Relaxed structures: Im-3m Na(100) on P63/mmc Pt2Si3(10-10)

8 cells of Na(100) on 3 of Pt2Si3(10-10), with [011] along [1-210]; the film is strained by +1.4% and −1.1% in the plane and +0.3% along its normal. The learned potential PET-MAD placed the film on the substrate, for up to three pairs of terminations. DFT then relaxed up to 6 Å on each side of the interface, with the rest of the substrate held and the rest of the film rigid, and the same atoms of each slab alone.

The interface (Na48Pt48Si72), relaxed in r2SCAN+rVV10:
168
Lattice="11.7078 0 0 0 12.003 0 0 0 38.4" pbc="T T F"
Si 3.901 9.014 7.112
Si 7.804 9.014 7.112
Si 11.706 9.014 7.112
Pt 1.949 7.651 7.83
Pt 5.852 7.651 7.83
Pt 9.755 7.651 7.83
Pt 1.949 10.373 7.822
Pt 5.851 10.373 7.822
Pt 9.754 10.373 7.822
Si 1.949 0.762 7.855
Si 5.851 0.762 7.855
Si 9.754 0.762 7.855
Si 1.952 5.258 7.853
Si 5.854 5.258 7.853
Si 9.757 5.258 7.853
Pt 0 1.645 8.935
Pt 3.902 1.645 8.935
Pt 7.805 1.645 8.935
Pt -0.001 4.373 8.931
Pt 3.902 4.373 8.931
Pt 7.804 4.373 8.931
Si 3.901 6.775 8.925
Si 7.804 6.775 8.925
Si 11.706 6.775 8.925
Si 3.901 11.246 8.921
Si 7.803 11.246 8.921
Si 11.706 11.246 8.921
Si 1.952 3.011 9.954
Si 5.855 3.011 9.954
Si 9.757 3.011 9.954
Si 1.954 9.002 10.077
Si 5.856 9.002 10.077
Si 9.759 9.002 10.077
Si -0.001 0.783 11.161
Si 3.902 0.783 11.161
Si 7.804 0.783 11.161
Si 0 5.221 11.16
Si 3.903 5.221 11.16
Si 7.805 5.221 11.16
Pt 0.001 7.649 11.168
Pt 3.904 7.649 11.168
Pt 7.807 7.649 11.168
Pt 0 10.358 11.159
Pt 3.902 10.358 11.159
Pt 7.805 10.358 11.159
Pt 1.951 1.644 12.274
Pt 5.854 1.644 12.274
Pt 9.757 1.644 12.274
Pt 1.951 4.357 12.274
Pt 5.854 4.357 12.274
Pt 9.757 4.357 12.274
Si 1.951 6.779 12.274
Si 5.854 6.779 12.274
Si 9.757 6.779 12.274
Si 1.951 11.226 12.274
Si 5.854 11.226 12.274
Si 9.757 11.226 12.274
Si 0 3.001 13.4
Si 3.903 3.001 13.4
Si 7.805 3.001 13.4
Si 0 9.002 13.4
Si 3.903 9.002 13.4
Si 7.805 9.002 13.4
Si 1.948 0.776 14.515
Si 5.853 0.775 14.515
Si 9.753 0.773 14.513
Si 1.954 5.228 14.515
Si 5.846 5.227 14.516
Si 9.756 5.225 14.517
Pt 9.757 7.649 14.536
Pt 1.953 7.652 14.534
Pt 5.852 7.651 14.535
Pt 1.95 10.354 14.53
Pt 5.851 10.353 14.529
Pt 9.755 10.352 14.526
Pt 3.902 1.659 15.625
Pt 7.805 1.655 15.631
Pt 11.701 1.655 15.628
Pt 0.004 4.346 15.631
Pt 3.899 4.35 15.644
Pt 7.799 4.345 15.628
Si 0.002 6.763 15.625
Si 3.902 6.767 15.636
Si 7.803 6.762 15.624
Si 3.901 11.242 15.624
Si 7.803 11.24 15.62
Si 11.705 11.241 15.618
Si 1.949 3.017 16.78
Si 5.851 3.009 16.779
Si 9.754 2.99 16.771
Si 1.947 9.001 16.873
Si 5.845 8.994 16.873
Si 9.75 8.983 16.87
Pt 0.01 7.638 17.829
Pt 3.894 7.641 17.841
Pt 7.793 7.638 17.828
Pt 3.896 10.36 17.826
Pt 7.799 10.36 17.818
Pt 11.691 10.361 17.817
Si 3.895 0.748 17.871
Si 7.798 0.744 17.878
Si 11.693 0.746 17.875
Si 7.791 5.25 17.878
Si 0.008 5.253 17.881
Si 3.893 5.258 17.898
Pt 1.94 1.633 18.935
Pt 5.845 1.63 18.944
Pt 9.753 4.364 18.931
Pt 9.746 1.621 18.957
Pt 1.947 4.379 18.975
Pt 5.846 4.374 18.962
Si 9.754 6.788 19.005
Si 1.936 11.204 19.005
Si 5.849 11.206 19.022
Si 9.744 11.202 19.041
Si 1.953 6.808 19.077
Si 5.845 6.798 19.052
Si 7.798 2.996 19.841
Si 11.699 2.992 19.845
Si 3.894 3.015 19.858
Na 11.578 9.002 20.445
Na 3.944 8.982 20.495
Na 7.827 9.022 20.458
Na 0.009 0.251 21.141
Na 3.861 0.276 21.065
Na 7.826 5.737 21.114
Na 11.693 5.724 21.129
Na 7.781 0.247 21.159
Na 3.924 5.728 21.273
Na 1.922 2.888 22.09
Na 5.864 2.919 22.072
Na 9.734 3.096 22.062
Na 1.513 8.151 23.291
Na 9.933 10.134 23.467
Na 6.854 8.081 23.57
Na 4.333 10.408 23.762
Na 10.036 6.751 24.359
Na 1.228 11.469 24.698
Na 7.206 11.661 24.78
Na 7.137 4.563 24.927
Na 4.091 1.95 24.979
Na 1.223 4.681 24.96
Na 10.158 1.832 25.087
Na 4.107 7.1 25.068
Na 1.253 1.778 27.325
Na 7.107 1.778 27.325
Na 4.18 4.778 27.325
Na 10.034 4.778 27.325
Na 1.253 7.779 27.325
Na 7.107 7.779 27.325
Na 4.18 10.78 27.325
Na 10.034 10.78 27.325
Na 4.172 1.767 29.407
Na 10.026 1.767 29.407
Na 1.245 4.768 29.407
Na 7.099 4.768 29.407
Na 4.172 7.769 29.407
Na 10.026 7.769 29.407
Na 1.245 10.769 29.407
Na 7.099 10.769 29.407
Na 1.246 1.77 31.518
Na 7.1 1.77 31.518
Na 4.173 4.771 31.518
Na 10.027 4.771 31.518
Na 1.246 7.772 31.518
Na 7.1 7.772 31.518
Na 4.173 10.773 31.518
Na 10.027 10.773 31.518

The strained slab of Im-3m Na(100) alone (Na48), relaxed in r2SCAN+rVV10:
48
Lattice="11.7078 0 0 0 12.003 0 0 0 24" pbc="T T F"
Na 4.166 1.841 6.531
Na 10.017 1.838 6.52
Na 1.237 4.845 6.527
Na 7.09 4.839 6.53
Na 4.172 7.834 6.529
Na 10.01 7.842 6.529
Na 1.236 10.837 6.528
Na 7.089 10.836 6.527
Na 1.233 1.843 8.713
Na 7.094 1.837 8.718
Na 4.16 4.836 8.718
Na 10.016 4.836 8.711
Na 1.237 7.84 8.711
Na 7.09 7.838 8.719
Na 4.16 10.839 8.712
Na 10.015 10.848 8.714
Na 4.159 1.835 10.858
Na 10.018 1.841 10.864
Na 1.23 4.84 10.859
Na 7.09 4.836 10.861
Na 4.161 7.839 10.858
Na 10.016 7.839 10.857
Na 1.231 10.84 10.858
Na 7.088 10.836 10.86
Na 1.234 1.839 13.059
Na 7.088 1.839 13.059
Na 4.161 4.839 13.059
Na 10.015 4.839 13.059
Na 1.234 7.84 13.059
Na 7.088 7.84 13.059
Na 4.161 10.841 13.059
Na 10.015 10.841 13.059
Na 4.153 1.828 15.141
Na 10.007 1.828 15.141
Na 1.226 4.829 15.141
Na 7.08 4.829 15.141
Na 4.153 7.83 15.141
Na 10.007 7.83 15.141
Na 1.226 10.83 15.141
Na 7.08 10.83 15.141
Na 1.227 1.831 17.253
Na 7.081 1.831 17.253
Na 4.154 4.832 17.253
Na 10.008 4.832 17.253
Na 1.227 7.833 17.253
Na 7.081 7.833 17.253
Na 4.154 10.834 17.253
Na 10.008 10.834 17.253
